Monoclinic InGaSe3 from first principles

This crystal was modelled from InAlTe3 (Cc; itself a constructed crystal) by replacing Te by Se, then replacing Al by Ga.

We optimised the atoms and lattice with plane-wave HSE06 in our DFT code, keeping the symmetry. For comparison we relaxed it with r2SCAN (our DFT code), the machine-learned potential PET-OMat-S and the hybrid HSEsol (our DFT code).

Computing times, on virtual CPUs of a shared AMD EPYC server
Method | k-points | One run
HSE06 (our DFT code) | 3×3×3 | 90 s on 2 CPUs
r2SCAN (our DFT code) | 5×5×4 | 2.6 min on 1 CPU
HSEsol (our DFT code) | 3×3×3 | 98 s on 2 CPUs
PET-OMat-S | n/a | under 1 s on 1 CPU
One run is the wall time to compute the 10-atom cell from scratch, at fixed geometry with those k-points, plus any analysis of its bands, orbitals and charges, which differs between methods. Semilocal runs correct the energies, forces and stresses of HSE06 (our DFT code) and HSEsol (our DFT code) for a coarse k-mesh, and a single run's time leaves them out.

HSEsol is HSE06's screened hybrid on PBEsol in place of PBE.

Monoclinic, Cc (No. 9), with a = 6.930 Å, b = 12.299 Å, c = 6.833 Å, β = 105.6°
Ga 4a (0.469, 0.0806, 0.991)
In 4a (0.002, 0.2470, 0.998)
Se 4a (0.127, 0.5722, 0.360), 4a (0.121, 0.0768, 0.859), 4a (0.106, 0.2488, 0.396)

In has 4 Se at 2.53 to 2.65 Å; Ga has 4 Se at 2.34 to 2.47 Å.

Band gap (eV): HSE06 gives 1.81, r2SCAN gives 1.32, HSEsol gives 1.76
Formation energy (eV/atom): HSE06 gives −0.674, r2SCAN gives −0.695, PET-OMat-S gives −0.555
Volume per atom (Å³): HSE06 gives 28.05, r2SCAN gives 27.74, PET-OMat-S gives 28.88, HSEsol gives 26.62
Bulk modulus (GPa): PET-OMat-S gives 21
Harmonic-mean electron mass (m_e): r2SCAN gives 0.170, HSEsol gives 0.158
Shear modulus (GPa): PET-OMat-S gives 15
Debye temperature from elasticity (K): PET-OMat-S gives 186

In HSE06 the gap is direct. LDA in the program Quantum ESPRESSO disagrees on the band gap, giving 0.72 eV. PBEsol in our DFT code disagrees on the band gap, giving 0.80 eV.

At 0 K, HSE06 finds no imaginary vibration at the zone centre.